Relaxed surfaces of Ag2ZrCl6 (P42/mnm)

Miller indices refer to the conventional cell with roughly a = 6.2 Å, c = 11.8 Å. A slab's termination, or an adsorbate's site, needn't be the most stable one. Unless it was free, the lattice is the bulk crystal's, which may come from another functional.

A (001) slab (4 Ag, 12 Cl and 2 Zr atoms), relaxed in r2SCAN+rVV10:
18
Lattice="6.2191 0 0 0 6.2191 0 0 0 24.6285" pbc="T T F"
Cl 4.972 1.247 7.552
Cl 1.247 4.972 7.552
Ag 3.11 3.11 7.768
Zr 0 0 9.283
Cl 1.732 1.732 9.467
Cl 4.487 4.487 9.467
Cl 5.004 1.215 11.117
Cl 1.215 5.004 11.117
Ag 3.11 3.11 11.421
Ag 0 0 13.207
Cl 1.894 1.894 13.512
Cl 4.325 4.325 13.512
Cl 4.842 1.377 15.161
Cl 1.377 4.842 15.161
Zr 3.11 3.11 15.345
Ag 0 0 16.86
Cl 1.862 1.862 17.076
Cl 4.357 4.357 17.076

A (110) slab (12 Ag, 36 Cl and 6 Zr atoms), relaxed in r2SCAN+rVV10:
54
Lattice="8.7951 0 0 0 11.6655 0 0 0 28.7339" pbc="T T F"
Cl 0 0 7.396
Cl 4.398 3.994 8.24
Cl 4.398 7.672 8.24
Zr 0 0 9.742
Cl 1.746 1.803 9.845
Cl 7.049 1.803 9.845
Cl 1.869 5.833 9.784
Zr 4.398 5.833 9.811
Cl 6.926 5.833 9.784
Cl 1.746 9.862 9.845
Cl 7.049 9.862 9.845
Ag 0 3.898 10.074
Ag 0 7.767 10.074
Ag 4.398 2.014 10.16
Ag 4.398 9.651 10.16
Cl 4.398 4.156 11.701
Cl 4.398 7.509 11.701
Cl 4.398 0 11.872
Cl 0 0 12.291
Cl 0 4.003 12.69
Cl 0 7.662 12.69
Zr 4.398 0 14.367
Ag 0 1.726 14.367
Cl 2.68 1.783 14.367
Cl 6.115 1.783 14.367
Ag 4.398 3.947 14.367
Zr 0 5.833 14.367
Cl 2.46 5.833 14.367
Cl 6.335 5.833 14.367
Ag 4.398 7.718 14.367
Ag 0 9.939 14.367
Cl 2.68 9.882 14.367
Cl 6.115 9.882 14.367
Cl 0 4.003 16.044
Cl 0 7.662 16.044
Cl 0 0 16.443
Cl 4.398 0 16.862
Cl 4.398 4.156 17.032
Cl 4.398 7.509 17.032
Ag 4.398 2.014 18.574
Ag 4.398 9.651 18.574
Ag 0 3.898 18.66
Ag 0 7.767 18.66
Cl 1.746 1.803 18.889
Cl 7.049 1.803 18.889
Cl 1.869 5.833 18.95
Zr 4.398 5.833 18.923
Cl 6.926 5.833 18.95
Cl 1.746 9.862 18.889
Cl 7.049 9.862 18.889
Zr 0 0 18.992
Cl 4.398 3.994 20.494
Cl 4.398 7.672 20.494
Cl 0 0 21.338

A (211) slab (16 Ag, 48 Cl and 8 Zr atoms), relaxed in r2SCAN+rVV10 with the first 34 atoms held:
72
Lattice="13.2197 0 0 5.8514 12.6153 0 0 0 27.6739" pbc="T T F"
Cl 11.067 5.331 11.54
Ag 13.432 1.435 11.572
Ag 9.747 7.742 11.572
Cl 8.714 10.238 11.725
Cl 7.618 3.531 11.782
Cl 15.324 10.427 12.058
Cl 14.228 3.865 12.371
Zr 13.22 6.132 12.484
Zr 9.536 12.439 12.484
Cl 12.211 8.398 12.598
Cl 11.115 1.837 12.911
Cl 4.506 2.026 13.244
Cl 5.601 8.732 13.187
Ag 3.472 4.521 13.397
Cl 15.373 6.932 13.429
Ag 13.008 10.829 13.397
Cl 1.531 0.223 13.656
Cl 8.763 7.266 14.018
Cl 8.141 0.557 14.245
Ag 6.822 2.968 14.277
Ag 16.357 9.275 14.277
Cl 5.788 5.463 14.43
Cl 10.544 11.372 14.487
Cl 12.398 5.652 14.763
Cl 17.154 11.706 15.076
Zr 10.294 1.357 15.19
Zr 6.61 7.665 15.19
Cl 9.286 3.624 15.303
Cl 14.041 9.677 15.616
Cl 2.676 3.957 15.892
Cl 7.431 9.866 15.949
Cl 12.447 2.157 16.134
Ag 10.082 6.054 16.102
Ag 6.398 12.362 16.102
Cl 16.869 11.788 7.53
Cl 5.819 6.053 7.736
Cl 5.699 2.759 8.685
Cl 8.874 4.351 8.716
Cl 14.068 10.05 8.885
Cl 4.2 8.926 9.366
Zr 6.644 4.84 9.543
Zr 16.051 11.077 9.608
Cl 9.218 0.707 10.042
Cl 13.967 6.555 10.207
Cl 2.753 0.901 10.512
Ag 6.69 1.423 10.595
Cl 7.49 7.024 10.55
Ag 10.085 3.057 10.765
Ag 6.378 9.536 10.751
Cl 18.267 11.858 10.758
Ag 16.368 7.29 10.908
Cl 4.584 5.102 10.997
Cl 11.635 11.825 11.241
Cl 4.51 8.279 16.433
Cl 5.71 2.387 16.677
Ag 7.146 0.198 16.766
Ag 13.429 4.432 16.908
Cl 11.098 8.246 16.916
Ag 9.767 10.568 16.923
Cl 2.804 0.465 17.124
Ag 3.604 6.066 17.079
Cl 7.541 6.587 17.162
Cl 9.546 0.934 17.467
Cl 14.295 6.782 17.632
Zr 3.65 2.649 18.131
Zr 13.314 9.027 18.066
Cl 11.946 11.178 18.308
Cl 15.297 10.054 18.789
Cl 14.639 3.138 18.958
Cl 4.595 4.73 18.989
Cl 4.475 1.436 19.938
Cl 12.496 8.316 20.144

A (102) slab (12 Ag, 36 Cl and 6 Zr atoms), relaxed in r2SCAN+rVV10 with the first 30 atoms held:
54
Lattice="6.2191 0 0 0 17.0526 0 0 0 29.9133" pbc="T T F"
Cl 4.326 2.06 11.777
Zr 0 7.98 11.766
Cl 1.893 13.9 11.754
Cl 1.216 10.093 12.24
Ag 3.11 4.414 12.509
Cl 4.856 15.512 12.699
Cl 1.746 6.707 12.96
Ag 0 0.752 13.15
Cl 4.326 12.126 13.419
Cl 1.216 3.106 13.882
Cl 5.003 8.318 13.904
Zr 3.11 14.238 13.893
Cl 1.893 16.351 14.368
Ag 0 10.672 14.636
Cl 4.473 4.718 14.826
Cl 1.363 12.965 15.088
Ag 3.11 7.01 15.277
Cl 5.003 1.331 15.546
Zr 0 3.444 16.02
Cl 1.893 9.364 16.009
Cl 4.326 14.577 16.032
Cl 1.216 5.557 16.495
Ag 3.11 16.93 16.763
Cl 4.856 10.976 16.953
Cl 1.746 2.17 17.215
Ag 0 13.269 17.405
Cl 4.326 7.59 17.673
Zr 3.11 9.702 18.147
Cl 1.216 15.622 18.136
Cl 5.003 3.782 18.159
Cl 2.093 1.298 7.396
Cl 5.193 2.823 8.35
Zr 3.349 1.649 9.322
Cl 4.427 16.498 9.321
Cl 2.343 3.95 9.856
Cl 1.396 7.606 9.883
Cl 4.725 9.191 10.226
Ag 0.294 15.569 10.622
Ag 0.005 3.606 10.735
Cl 1.437 0.799 10.803
Cl 4.992 5.871 11.358
Ag 3.653 9.911 12.301
Ag 0.544 7.771 17.612
Cl 1.883 11.811 18.555
Cl 4.547 16.884 19.11
Ag 3.115 14.076 19.178
Ag 3.403 2.113 19.291
Cl 1.615 8.491 19.688
Cl 4.506 10.077 20.03
Cl 5.453 13.733 20.058
Cl 1.318 1.184 20.592
Zr 0.24 16.033 20.591
Cl 2.083 14.86 21.563
Cl 5.203 16.385 22.517

A (320) slab (24 Ag, 72 Cl and 12 Zr atoms), relaxed in r2SCAN+rVV10 with the first 54 atoms held:
108
Lattice="11.6655 0 0 0 22.4232 0 0 0 28.5949" pbc="T T F"
Cl 1.791 8.586 11.984
Cl 9.874 8.586 11.984
Cl 5.833 8.79 12.024
Cl 0 20.214 12.343
Cl 4.041 2.25 12.471
Cl 7.624 2.25 12.471
Ag 1.898 11.212 12.509
Zr 5.833 11.212 12.509
Ag 9.768 11.212 12.509
Cl 4.041 20.173 12.547
Cl 7.624 20.173 12.547
Cl 0 2.209 12.675
Cl 5.833 13.633 12.993
Cl 1.791 13.837 13.034
Cl 9.874 13.837 13.034
Zr 0 15.524 13.371
Ag 3.935 15.524 13.371
Ag 7.731 15.524 13.371
Cl 1.791 17.211 13.709
Cl 9.874 17.211 13.709
Cl 5.833 17.414 13.749
Cl 0 6.415 14.068
Cl 4.041 10.874 14.195
Cl 7.624 10.874 14.195
Ag 1.898 19.836 14.234
Zr 5.833 19.836 14.234
Ag 9.768 19.836 14.234
Cl 4.041 6.374 14.272
Cl 7.624 6.374 14.272
Cl 0 10.833 14.399
Cl 5.833 22.257 14.718
Cl 1.791 0.038 14.759
Cl 9.874 0.038 14.759
Zr 0 1.725 15.096
Ag 3.935 1.725 15.096
Ag 7.731 1.725 15.096
Cl 1.791 3.412 15.433
Cl 9.874 3.412 15.433
Cl 5.833 3.616 15.474
Cl 0 15.039 15.793
Cl 4.041 19.499 15.92
Cl 7.624 19.499 15.92
Ag 1.898 6.037 15.958
Zr 5.833 6.037 15.958
Ag 9.768 6.037 15.958
Cl 4.041 14.999 15.997
Cl 7.624 14.999 15.997
Cl 0 19.458 16.124
Cl 5.833 8.458 16.443
Cl 1.791 8.662 16.484
Cl 9.874 8.662 16.484
Zr 0 10.349 16.821
Ag 3.935 10.349 16.821
Ag 7.731 10.349 16.821
Cl 0 20.961 7.457
Cl 4.058 2.959 9.107
Cl 7.607 2.959 9.107
Cl 0 7.366 9.241
Cl 1.969 19.248 9.703
Cl 9.696 19.248 9.703
Zr 0 20.682 9.789
Cl 1.597 0.282 10.044
Cl 10.069 0.282 10.044
Cl 5.833 0.17 10.105
Ag 3.672 21.256 10.223
Ag 7.994 21.256 10.223
Zr 5.833 2.685 10.723
Ag 1.928 2.682 10.874
Ag 9.737 2.682 10.874
Cl 4.033 11.532 10.866
Cl 7.633 11.532 10.866
Cl 0 15.996 11.045
Cl 5.833 5.134 11.169
Cl 1.825 5.213 11.296
Cl 9.841 5.213 11.296
Zr 0 6.913 11.544
Ag 3.912 6.946 11.742
Ag 7.754 6.946 11.742
Cl 1.835 12.055 17.076
Cl 9.831 12.055 17.076
Cl 5.833 12.141 17.338
Cl 0 1.089 17.482
Ag 2.258 21.831 17.507
Ag 9.407 21.831 17.507
Cl 4.097 1.077 17.639
Cl 7.568 1.077 17.639
Cl 4.021 5.72 17.582
Cl 7.645 5.72 17.582
Ag 1.94 14.583 17.595
Ag 9.726 14.583 17.595
Zr 5.833 14.644 17.762
Cl 1.951 17.201 17.811
Cl 9.715 17.201 17.811
Cl 5.833 17.085 18.277
Zr 0 18.507 18.568
Ag 3.914 19.008 18.585
Ag 7.752 19.008 18.585
Cl 5.833 20.664 18.907
Cl 0 9.986 19.152
Cl 4.027 14.317 19.356
Cl 7.639 14.317 19.356
Cl 1.661 20.246 19.351
Cl 10.004 20.246 19.351
Zr 5.833 0.832 19.623
Cl 5.833 3.16 19.865
Cl 0 17.404 20.633
Cl 4.012 0.274 21.013
Cl 7.654 0.274 21.013
